Relaxed structures from a DFT study of Ti at the coincidence interface of Ru(0001) with Ti-terminated TiN(111)

They can include metastable forms and reference structures, such as a clean host or a free molecule. Learned potentials proposed many of the starting structures, and made any amorphous part.

A periodic cell (N39Ru95Ti53), relaxed in r2SCAN with the first 42 atoms held:
187
Lattice="10.8172 0 0 -5.4086 9.368 0 5.4086 -3.1227 22.3658" pbc="T T T"
N 11.245 -1.65 18.346
N 12.058 1.209 18.323
N 4.123 1.935 18.346
N 9.988 3.342 18.346
N 8.332 -2.351 18.398
N 14.12 -0.964 18.357
N 6.186 -0.238 18.398
N 9.146 0.509 18.357
N 7.038 2.648 18.37
N 2.091 4.081 18.357
N 4.997 4.837 18.37
N 7.913 5.509 18.37
N 0.021 6.216 18.398
Ti 4.906 -1.505 19.528
Ti 7.875 -0.608 19.528
Ti 10.822 0.037 19.503
Ti 2.873 0.724 19.503
Ti 5.772 1.468 19.542
Ti 11.661 2.865 19.503
Ti 6.649 4.332 19.535
Ti 9.567 5.004 19.542
Ti 1.758 5.74 19.528
Ti 4.608 6.523 19.542
Ti 12.869 -2.195 19.551
Ti 8.705 2.208 19.551
Ti 3.782 3.613 19.551
Ru 5.323 3.512 21.736
Ru 8.022 3.593 21.736
Ru 6.603 5.89 21.736
Ru 10.685 -1.152 21.754
Ru 13.416 -1.059 21.762
Ru 3.972 1.2 21.754
Ru 6.758 1.179 21.762
Ru 9.415 1.167 21.762
Ru 12.058 1.209 21.77
Ru 2.526 3.518 21.762
Ru 10.7 3.578 21.754
Ru 3.865 5.813 21.762
Ru 9.325 6.002 21.762
Ru 8.022 -1.197 21.864
Ru 5.342 -1.083 21.864
Ru 1.175 5.907 21.864
Ru 5.276 0.407 1.532
Ru 7.973 0.437 1.528
Ru 3.949 2.762 1.547
Ru 6.636 2.764 1.518
Ru -0.085 5.106 1.533
Ru 2.611 5.132 1.537
Ru 5.295 5.128 1.524
Ru 8.008 5.105 1.527
Ru -1.458 7.427 1.528
Ru 1.237 7.455 1.501
Ru 3.936 7.48 1.535
Ru 2.588 0.402 1.581
Ru 10.682 0.446 1.591
Ru 1.263 2.782 1.586
Ru 9.356 2.783 1.551
Ru 6.632 7.453 1.553
Ru 6.637 -0.357 3.646
Ru 9.329 -0.345 3.645
Ru 5.298 1.978 3.646
Ru 7.99 1.993 3.642
Ru -1.463 4.342 3.648
Ru 3.943 4.335 3.637
Ru 6.65 4.33 3.634
Ru -2.818 6.662 3.634
Ru -0.108 6.672 3.645
Ru 2.583 6.678 3.636
Ru 1.224 -0.357 3.663
Ru 3.95 -0.372 3.652
Ru -0.119 2.001 3.675
Ru 2.601 1.986 3.671
Ru 1.25 4.349 3.657
Ru 5.281 6.672 3.671
Ru 2.587 0.415 5.79
Ru 5.294 0.425 5.822
Ru 7.988 0.44 5.817
Ru 10.684 0.426 5.8
Ru 1.243 2.78 5.794
Ru 3.956 2.77 5.814
Ru 6.646 2.779 5.818
Ru 9.336 2.791 5.81
Ru -0.119 5.121 5.819
Ru 2.603 5.118 5.825
Ru 5.291 5.103 5.804
Ru 7.979 5.12 5.825
Ru -1.478 7.443 5.817
Ru 6.636 7.445 5.79
Ru 1.234 7.453 5.821
Ru 3.929 7.456 5.8
Ru 3.925 -0.365 7.914
Ru 6.647 -0.35 7.941
Ru 12.021 -0.35 7.883
Ru 9.339 -0.332 7.923
Ru 2.602 1.966 7.88
Ru 5.309 1.982 7.934
Ru 8.008 2.011 7.928
Ru 10.697 2.015 7.881
Ru 1.244 4.335 7.915
Ru 3.929 4.294 7.935
Ru 9.334 4.359 7.933
Ru -0.133 6.683 7.94
Ru 2.574 6.657 7.949
Ru 7.967 6.672 7.934
Ru 6.649 4.322 7.961
Ti 5.257 6.645 8.006
Ru 2.529 0.374 9.971
Ru 10.664 0.493 9.982
Ru 1.291 2.759 9.965
Ru 5.271 0.353 10.069
Ru 7.995 0.458 10.065
Ru 3.956 2.649 10.07
Ru 6.68 2.762 10.095
Ru 9.425 2.852 10.07
Ru -0.056 5.144 10.068
Ru 2.591 5.087 10.075
Ru 7.955 5.146 10.095
Ru -1.505 7.46 10.078
Ru 1.212 7.458 10.058
Ru 3.836 7.53 10.144
Ru 6.498 7.458 10.103
Ru 5.274 5.031 10.151
Ti 5.019 -1.431 12.328
Ti 7.897 -0.749 12.329
Ti 10.836 -0.094 12.319
Ti 2.991 0.799 12.306
Ti 5.843 1.488 12.283
Ti 8.694 2.142 12.291
Ti 0.728 2.922 12.305
Ti 3.737 3.659 12.296
Ti 6.65 4.331 12.309
Ti 9.521 5.051 12.283
Ti 1.644 5.799 12.329
Ti 4.612 6.452 12.273
Ti 7.529 7.208 12.28
N 12.525 -0.466 13.438
N 10.377 1.647 13.438
N 2.463 2.446 13.436
N 9.567 -1.215 13.486
N 4.592 0.256 13.478
N 7.467 0.944 13.488
N 5.389 3.152 13.466
N 8.305 3.826 13.466
N 0.393 4.582 13.476
N 3.317 5.321 13.489
N 6.271 6.015 13.473
N -1.643 6.729 13.489
N 1.246 7.455 13.509
Ti 12.062 1.208 14.635
Ti 11.242 -1.675 14.675
Ti 3.329 -0.953 14.664
Ti 6.226 -0.238 14.68
Ti 9.145 0.487 14.671
Ti 4.152 1.94 14.672
Ti 7.051 2.639 14.678
Ti 9.973 3.36 14.671
Ti 2.069 4.093 14.666
Ti 4.986 4.828 14.681
Ti 7.922 5.524 14.677
Ti 0.007 6.245 14.681
Ti 2.912 6.985 14.684
N 12.904 -2.158 15.912
N 4.988 -1.438 15.935
N 7.895 -0.712 15.936
N 10.816 0.007 15.9
N 2.906 0.732 15.899
N 5.808 1.452 15.924
N 8.722 2.163 15.912
N 11.641 2.888 15.899
N 3.736 3.622 15.911
N 6.652 4.332 15.917
N 9.567 5.041 15.923
N 1.662 5.775 15.936
N 4.581 6.501 15.924
Ti 6.65 -1.914 17.2
Ti 9.565 -1.189 17.168
Ti 12.486 -0.469 17.153
Ti 4.565 0.247 17.168
Ti 7.471 0.969 17.162
Ti 10.393 1.678 17.152
Ti 2.482 2.419 17.153
Ti 5.386 3.138 17.16
Ti 8.315 3.831 17.157
Ti 0.412 4.568 17.168
Ti 3.329 5.301 17.162
Ti 6.251 6.022 17.157
Ti 9.152 6.723 17.163

A periodic cell (N39Ru95Ti53), relaxed in r2SCAN with the first 42 atoms held:
187
Lattice="10.8172 0 0 -5.4086 9.368 0 5.4086 -3.1227 22.3658" pbc="T T T"
N 11.245 -1.65 18.346
N 12.058 1.209 18.323
N 4.123 1.935 18.346
N 9.988 3.342 18.346
N 8.332 -2.351 18.398
N 14.12 -0.964 18.357
N 6.186 -0.238 18.398
N 9.146 0.509 18.357
N 7.038 2.648 18.37
N 2.091 4.081 18.357
N 4.997 4.837 18.37
N 7.913 5.509 18.37
N 0.021 6.216 18.398
Ti 4.906 -1.505 19.528
Ti 7.875 -0.608 19.528
Ti 10.822 0.037 19.503
Ti 2.873 0.724 19.503
Ti 5.772 1.468 19.542
Ti 11.661 2.865 19.503
Ti 6.649 4.332 19.535
Ti 9.567 5.004 19.542
Ti 1.758 5.74 19.528
Ti 4.608 6.523 19.542
Ti 12.869 -2.195 19.551
Ti 8.705 2.208 19.551
Ti 3.782 3.613 19.551
Ru 5.323 3.512 21.736
Ru 8.022 3.593 21.736
Ru 6.603 5.89 21.736
Ru 10.685 -1.152 21.754
Ru 13.416 -1.059 21.762
Ru 3.972 1.2 21.754
Ru 6.758 1.179 21.762
Ru 9.415 1.167 21.762
Ru 12.058 1.209 21.77
Ru 2.526 3.518 21.762
Ru 10.7 3.578 21.754
Ru 3.865 5.813 21.762
Ru 9.325 6.002 21.762
Ru 8.022 -1.197 21.864
Ru 5.342 -1.083 21.864
Ru 1.175 5.907 21.864
Ru 5.276 0.406 1.529
Ru 7.974 0.436 1.528
Ru 6.636 2.77 1.525
Ru -0.083 5.107 1.528
Ru 2.61 5.133 1.528
Ru 5.299 5.123 1.524
Ru 8.005 5.104 1.526
Ru -1.459 7.428 1.528
Ru 1.238 7.455 1.504
Ru 3.933 7.483 1.53
Ru 2.587 0.401 1.585
Ru 10.682 0.446 1.586
Ru 1.264 2.782 1.586
Ru 3.95 2.762 1.552
Ru 9.356 2.782 1.553
Ru 6.636 7.454 1.553
Ru 6.64 -0.359 3.646
Ru 5.296 1.98 3.638
Ru 7.997 1.993 3.633
Ru -1.46 4.339 3.638
Ru 3.945 4.331 3.634
Ru -2.822 6.671 3.635
Ru -0.107 6.673 3.645
Ru 2.586 6.682 3.645
Ru 5.284 6.677 3.638
Ru 1.228 -0.362 3.673
Ru 3.95 -0.373 3.652
Ru 9.328 -0.349 3.651
Ru -0.12 2.003 3.672
Ru 2.603 1.987 3.672
Ru 1.25 4.349 3.652
Ru 6.645 4.332 3.668
Ru 2.589 0.417 5.793
Ru 5.295 0.428 5.82
Ru 7.987 0.44 5.818
Ru 10.686 0.434 5.793
Ru 1.244 2.78 5.791
Ru 3.966 2.773 5.817
Ru 6.647 2.772 5.801
Ru 9.332 2.795 5.817
Ru -0.119 5.119 5.817
Ru 2.599 5.116 5.817
Ru 5.288 5.11 5.801
Ru 7.993 5.118 5.802
Ru -1.475 7.444 5.818
Ru 6.63 7.432 5.817
Ru 1.235 7.456 5.823
Ru 3.935 7.453 5.819
Ru 3.933 -0.364 7.913
Ru 12.024 -0.363 7.883
Ru 6.651 -0.344 7.943
Ru 9.336 -0.343 7.915
Ru 2.608 1.975 7.88
Ru 5.303 1.981 7.932
Ru 8.021 2.003 7.933
Ru 10.7 2.02 7.881
Ru 1.246 4.337 7.911
Ru 3.934 4.304 7.931
Ru 9.349 4.351 7.931
Ru -0.13 6.681 7.942
Ru 2.586 6.663 7.942
Ru 5.273 6.668 7.933
Ru 7.969 6.694 7.934
Ti 6.643 4.333 8.045
Ru 2.538 0.385 9.967
Ru 10.673 0.493 9.967
Ru 1.292 2.761 9.962
Ru 5.277 0.352 10.068
Ru 8.012 0.442 10.075
Ru 3.965 2.67 10.07
Ru 6.67 2.748 10.147
Ru 9.419 2.853 10.072
Ru -0.046 5.146 10.067
Ru 2.583 5.088 10.075
Ru 5.251 5.098 10.146
Ru 8.001 5.155 10.147
Ru -1.495 7.471 10.077
Ru 1.232 7.458 10.062
Ru 3.872 7.504 10.07
Ru 6.535 7.48 10.072
Ti 5.018 -1.428 12.328
Ti 7.893 -0.744 12.329
Ti 10.836 -0.096 12.305
Ti 2.989 0.795 12.305
Ti 5.85 1.496 12.281
Ti 8.699 2.139 12.302
Ti 0.731 2.922 12.305
Ti 3.734 3.655 12.304
Ti 6.653 4.332 12.279
Ti 9.509 5.053 12.283
Ti 1.639 5.795 12.328
Ti 4.6 6.445 12.281
Ti 7.526 7.2 12.303
N 12.522 -0.467 13.438
N 10.381 1.645 13.437
N 2.463 2.443 13.437
N 9.564 -1.216 13.477
N 4.592 0.258 13.478
N 7.467 0.944 13.49
N 5.389 3.152 13.472
N 8.303 3.825 13.472
N 0.392 4.581 13.477
N 3.312 5.319 13.49
N 6.262 6.014 13.472
N -1.641 6.728 13.49
N 1.244 7.454 13.509
Ti 12.061 1.208 14.634
Ti 11.236 -1.672 14.674
Ti 3.328 -0.955 14.668
Ti 6.227 -0.235 14.68
Ti 9.145 0.484 14.668
Ti 4.148 1.935 14.673
Ti 7.052 2.64 14.678
Ti 9.977 3.361 14.673
Ti 2.073 4.095 14.667
Ti 4.986 4.829 14.679
Ti 7.914 5.524 14.679
Ti 0.001 6.245 14.68
Ti 2.91 6.982 14.681
N 12.902 -2.158 15.913
N 4.987 -1.438 15.936
N 7.895 -0.712 15.936
N 10.815 0.006 15.9
N 2.906 0.732 15.9
N 5.808 1.451 15.923
N 8.722 2.162 15.912
N 11.641 2.887 15.899
N 3.736 3.621 15.912
N 6.651 4.331 15.918
N 9.566 5.041 15.923
N 1.661 5.774 15.936
N 4.579 6.5 15.924
Ti 6.65 -1.914 17.197
Ti 9.563 -1.19 17.167
Ti 12.487 -0.47 17.152
Ti 4.565 0.247 17.168
Ti 7.471 0.969 17.164
Ti 10.392 1.677 17.152
Ti 2.481 2.419 17.153
Ti 5.386 3.139 17.157
Ti 8.315 3.831 17.157
Ti 0.412 4.568 17.168
Ti 3.329 5.302 17.164
Ti 6.251 6.023 17.157
Ti 9.152 6.722 17.165

A periodic cell (N39Ru95Ti53), relaxed in r2SCAN with the first 42 atoms held:
187
Lattice="10.8172 0 0 -5.4086 9.368 0 5.4086 -3.1227 22.3658" pbc="T T T"
N 11.245 -1.65 18.346
N 12.058 1.209 18.323
N 4.123 1.935 18.346
N 9.988 3.342 18.346
N 8.332 -2.351 18.398
N 14.12 -0.964 18.357
N 6.186 -0.238 18.398
N 9.146 0.509 18.357
N 7.038 2.648 18.37
N 2.091 4.081 18.357
N 4.997 4.837 18.37
N 7.913 5.509 18.37
N 0.021 6.216 18.398
Ti 4.906 -1.505 19.528
Ti 7.875 -0.608 19.528
Ti 10.822 0.037 19.503
Ti 2.873 0.724 19.503
Ti 5.772 1.468 19.542
Ti 11.661 2.865 19.503
Ti 6.649 4.332 19.535
Ti 9.567 5.004 19.542
Ti 1.758 5.74 19.528
Ti 4.608 6.523 19.542
Ti 12.869 -2.195 19.551
Ti 8.705 2.208 19.551
Ti 3.782 3.613 19.551
Ru 5.323 3.512 21.736
Ru 8.022 3.593 21.736
Ru 6.603 5.89 21.736
Ru 10.685 -1.152 21.754
Ru 13.416 -1.059 21.762
Ru 3.972 1.2 21.754
Ru 6.758 1.179 21.762
Ru 9.415 1.167 21.762
Ru 12.058 1.209 21.77
Ru 2.526 3.518 21.762
Ru 10.7 3.578 21.754
Ru 3.865 5.813 21.762
Ru 9.325 6.002 21.762
Ru 8.022 -1.197 21.864
Ru 5.342 -1.083 21.864
Ru 1.175 5.907 21.864
Ru 5.278 0.408 1.538
Ru 7.974 0.441 1.534
Ru 3.95 2.763 1.547
Ru 6.64 2.766 1.525
Ru -0.083 5.108 1.528
Ru 2.611 5.133 1.531
Ru 5.297 5.126 1.519
Ru 8.009 5.106 1.526
Ru -1.459 7.429 1.533
Ru 1.238 7.454 1.5
Ru 3.935 7.482 1.528
Ru 2.588 0.401 1.585
Ru 10.684 0.446 1.59
Ru 1.266 2.783 1.583
Ru 9.353 2.78 1.553
Ru 6.637 7.455 1.551
Ru 6.636 -0.358 3.634
Ru 9.335 -0.349 3.641
Ru 5.3 1.976 3.637
Ru -1.462 4.349 3.637
Ru 3.947 4.338 3.644
Ru 6.65 4.338 3.634
Ru -2.818 6.667 3.646
Ru -0.106 6.673 3.646
Ru 2.588 6.68 3.644
Ru 5.283 6.675 3.645
Ru 1.228 -0.359 3.675
Ru 3.952 -0.37 3.656
Ru -0.114 2 3.662
Ru 2.603 1.987 3.671
Ru 7.992 1.994 3.67
Ru 1.253 4.352 3.654
Ru 2.593 0.42 5.793
Ru 5.306 0.434 5.826
Ru 7.991 0.432 5.798
Ru 10.682 0.441 5.8
Ru 1.246 2.781 5.792
Ru 3.964 2.771 5.811
Ru 6.646 2.781 5.799
Ru 9.346 2.796 5.793
Ru -0.118 5.121 5.821
Ru 2.601 5.116 5.818
Ru 5.299 5.109 5.818
Ru 7.992 5.11 5.825
Ru -1.472 7.446 5.818
Ru 6.633 7.44 5.811
Ru 1.236 7.458 5.819
Ru 3.937 7.455 5.816
Ru 3.94 -0.357 7.913
Ru 9.358 -0.351 7.917
Ru 12.028 -0.355 7.881
Ru 6.645 -0.348 7.941
Ru 2.614 1.98 7.877
Ru 5.31 1.982 7.936
Ru 10.713 2.013 7.884
Ru 1.248 4.338 7.914
Ru 3.953 4.312 7.93
Ru 9.341 4.372 7.943
Ru -0.122 6.686 7.942
Ru 2.59 6.668 7.94
Ru 5.275 6.657 7.933
Ru 7.971 6.683 7.936
Ti 8.024 1.998 8.001
Ru 6.648 4.348 7.962
Ru 2.545 0.389 9.965
Ru 10.682 0.509 9.974
Ru 1.315 2.768 9.963
Ru 5.291 0.368 10.071
Ru 8.014 0.462 10.128
Ru 3.972 2.672 10.072
Ru 6.707 2.786 10.133
Ru 9.484 2.895 10.133
Ru 2.6 5.095 10.075
Ru 5.273 5.086 10.094
Ru -0.035 5.166 10.07
Ru 7.976 5.151 10.094
Ru -1.491 7.477 10.078
Ru 1.243 7.461 10.061
Ru 3.886 7.492 10.066
Ru 6.539 7.496 10.067
Ti 5.018 -1.436 12.329
Ti 7.888 -0.74 12.315
Ti 10.827 -0.097 12.307
Ti 2.985 0.792 12.306
Ti 5.84 1.482 12.298
Ti 8.685 2.138 12.284
Ti 0.724 2.917 12.31
Ti 3.73 3.659 12.292
Ti 6.648 4.324 12.299
Ti 9.52 5.051 12.29
Ti 1.637 5.796 12.331
Ti 4.595 6.454 12.284
Ti 7.526 7.193 12.29
N 12.52 -0.47 13.434
N 10.373 1.644 13.441
N 2.461 2.442 13.435
N 9.56 -1.216 13.478
N 4.59 0.254 13.479
N 7.462 0.943 13.5
N 5.385 3.151 13.465
N 8.301 3.826 13.47
N 0.39 4.577 13.477
N 3.31 5.319 13.489
N 6.26 6.012 13.464
N -1.643 6.727 13.489
N 1.245 7.454 13.512
Ti 12.06 1.205 14.637
Ti 11.238 -1.676 14.671
Ti 3.329 -0.954 14.665
Ti 6.221 -0.242 14.684
Ti 9.143 0.479 14.669
Ti 4.147 1.939 14.672
Ti 7.046 2.64 14.683
Ti 9.97 3.358 14.673
Ti 2.068 4.093 14.666
Ti 4.984 4.828 14.677
Ti 7.911 5.527 14.678
Ti 0 6.239 14.684
Ti 2.908 6.982 14.681
N 12.9 -2.159 15.912
N 4.985 -1.44 15.937
N 7.894 -0.713 15.936
N 10.814 0.005 15.898
N 2.905 0.731 15.899
N 5.805 1.451 15.924
N 8.72 2.161 15.912
N 11.639 2.886 15.898
N 3.735 3.621 15.912
N 6.649 4.331 15.918
N 9.564 5.039 15.923
N 1.66 5.774 15.936
N 4.579 6.5 15.923
Ti 6.65 -1.914 17.197
Ti 9.564 -1.189 17.168
Ti 12.484 -0.471 17.151
Ti 4.563 0.247 17.17
Ti 7.47 0.97 17.163
Ti 10.391 1.678 17.152
Ti 2.481 2.418 17.152
Ti 5.385 3.138 17.16
Ti 8.315 3.832 17.157
Ti 0.412 4.567 17.17
Ti 3.328 5.301 17.163
Ti 6.249 6.021 17.157
Ti 9.151 6.722 17.163

A periodic cell (N39Ru95Ti53), relaxed in r2SCAN with the first 42 atoms held:
187
Lattice="10.8172 0 0 -5.4086 9.368 0 5.4086 -3.1227 22.3658" pbc="T T T"
N 11.245 -1.65 18.346
N 12.058 1.209 18.323
N 4.123 1.935 18.346
N 9.988 3.342 18.346
N 8.332 -2.351 18.398
N 14.12 -0.964 18.357
N 6.186 -0.238 18.398
N 9.146 0.509 18.357
N 7.038 2.648 18.37
N 2.091 4.081 18.357
N 4.997 4.837 18.37
N 7.913 5.509 18.37
N 0.021 6.216 18.398
Ti 4.906 -1.505 19.528
Ti 7.875 -0.608 19.528
Ti 10.822 0.037 19.503
Ti 2.873 0.724 19.503
Ti 5.772 1.468 19.542
Ti 11.661 2.865 19.503
Ti 6.649 4.332 19.535
Ti 9.567 5.004 19.542
Ti 1.758 5.74 19.528
Ti 4.608 6.523 19.542
Ti 12.869 -2.195 19.551
Ti 8.705 2.208 19.551
Ti 3.782 3.613 19.551
Ru 5.323 3.512 21.736
Ru 8.022 3.593 21.736
Ru 6.603 5.89 21.736
Ru 10.685 -1.152 21.754
Ru 13.416 -1.059 21.762
Ru 3.972 1.2 21.754
Ru 6.758 1.179 21.762
Ru 9.415 1.167 21.762
Ru 12.058 1.209 21.77
Ru 2.526 3.518 21.762
Ru 10.7 3.578 21.754
Ru 3.865 5.813 21.762
Ru 9.325 6.002 21.762
Ru 8.022 -1.197 21.864
Ru 5.342 -1.083 21.864
Ru 1.175 5.907 21.864
Ru 5.273 0.409 1.528
Ru 7.968 0.439 1.528
Ru 3.945 2.767 1.546
Ru 6.632 2.769 1.521
Ru 9.35 2.785 1.547
Ru -0.09 5.111 1.533
Ru 2.605 5.135 1.533
Ru 5.291 5.128 1.519
Ru 8.004 5.108 1.521
Ru -1.466 7.432 1.538
Ru 1.232 7.457 1.506
Ru 3.929 7.485 1.538
Ru 2.579 0.402 1.588
Ru 10.678 0.447 1.589
Ru 1.259 2.785 1.588
Ru 6.629 7.457 1.554
Ru 3.943 -0.373 3.641
Ru 6.631 -0.353 3.646
Ru 9.315 -0.35 3.647
Ru 5.293 1.985 3.643
Ru 7.98 1.998 3.643
Ru -1.471 4.347 3.646
Ru 3.938 4.34 3.644
Ru 6.635 4.334 3.644
Ru -2.824 6.673 3.641
Ru -0.119 6.678 3.649
Ru 2.578 6.687 3.648
Ru 5.265 6.679 3.643
Ru 1.217 -0.356 3.692
Ru -0.127 2.013 3.664
Ru 2.588 1.996 3.663
Ru 1.24 4.353 3.657
Ru 2.581 0.432 5.777
Ru 5.279 0.432 5.818
Ru 7.975 0.442 5.821
Ru 10.666 0.441 5.78
Ru 1.226 2.779 5.797
Ru 3.943 2.776 5.809
Ru 6.632 2.785 5.819
Ru 9.325 2.799 5.81
Ru -0.136 5.128 5.819
Ru 2.584 5.121 5.818
Ru 5.279 5.116 5.819
Ru 7.974 5.124 5.819
Ru 6.615 7.444 5.796
Ru -1.5 7.461 5.829
Ru 1.219 7.463 5.822
Ru 3.924 7.464 5.829
Ru 3.918 -0.352 7.928
Ru 6.621 -0.336 7.94
Ru 9.306 -0.348 7.936
Ti 12.004 -0.349 7.92
Ru 2.58 1.998 7.882
Ru 5.292 1.992 7.932
Ru 7.992 2.019 7.93
Ru 10.681 2.039 7.894
Ru 1.223 4.343 7.91
Ru 3.928 4.314 7.927
Ru 9.316 4.37 7.928
Ru 5.237 6.649 7.948
Ru -0.154 6.694 7.941
Ru 2.562 6.672 7.943
Ru 7.956 6.687 7.938
Ru 6.62 4.343 7.96
Ru 2.424 0.369 9.999
Ru 10.592 0.55 10.031
Ru 1.27 2.77 9.968
Ru 5.255 0.376 10.066
Ru 7.94 0.452 10.068
Ru 3.937 2.678 10.061
Ru 6.664 2.786 10.097
Ru 9.389 2.881 10.064
Ru 2.562 5.093 10.074
Ru 5.24 5.058 10.097
Ru -0.081 5.162 10.069
Ru 7.939 5.165 10.096
Ru -1.53 7.48 10.087
Ru 1.205 7.473 10.063
Ru 3.844 7.502 10.079
Ru 6.504 7.493 10.116
Ti 5.023 -1.434 12.331
Ti 7.905 -0.751 12.334
Ti 10.88 -0.113 12.305
Ti 3.018 0.792 12.281
Ti 5.855 1.483 12.282
Ti 8.709 2.127 12.287
Ti 0.746 2.91 12.311
Ti 3.747 3.657 12.293
Ti 6.662 4.326 12.3
Ti 9.527 5.046 12.285
Ti 1.646 5.796 12.325
Ti 4.602 6.453 12.287
Ti 7.53 7.188 12.295
N 10.394 1.637 13.437
N 2.479 2.435 13.432
N 9.579 -1.216 13.478
N 12.546 -0.474 13.451
N 4.6 0.253 13.482
N 7.478 0.94 13.487
N 5.397 3.148 13.464
N 8.312 3.817 13.463
N 0.398 4.577 13.474
N 3.318 5.316 13.488
N 6.267 6.008 13.465
N -1.634 6.724 13.489
N 1.252 7.452 13.51
Ti 12.076 1.205 14.637
Ti 11.245 -1.681 14.677
Ti 3.34 -0.956 14.668
Ti 6.236 -0.238 14.682
Ti 9.159 0.48 14.663
Ti 4.16 1.937 14.67
Ti 7.06 2.634 14.675
Ti 9.978 3.358 14.672
Ti 2.078 4.094 14.664
Ti 4.993 4.826 14.68
Ti 7.92 5.519 14.678
Ti 0.01 6.242 14.682
Ti 2.914 6.98 14.684
N 12.908 -2.162 15.913
N 4.994 -1.44 15.936
N 7.901 -0.714 15.935
N 10.822 0.004 15.899
N 2.912 0.73 15.899
N 5.814 1.45 15.923
N 8.727 2.159 15.91
N 11.646 2.885 15.896
N 3.74 3.619 15.911
N 6.655 4.328 15.917
N 9.57 5.038 15.922
N 1.666 5.772 15.935
N 4.584 6.498 15.924
Ti 6.652 -1.915 17.199
Ti 9.566 -1.189 17.167
Ti 12.487 -0.472 17.151
Ti 4.566 0.247 17.167
Ti 7.474 0.97 17.162
Ti 10.394 1.677 17.151
Ti 2.484 2.417 17.152
Ti 5.389 3.137 17.157
Ti 8.317 3.831 17.156
Ti 0.415 4.566 17.168
Ti 3.331 5.3 17.161
Ti 6.252 6.021 17.159
Ti 9.154 6.719 17.164
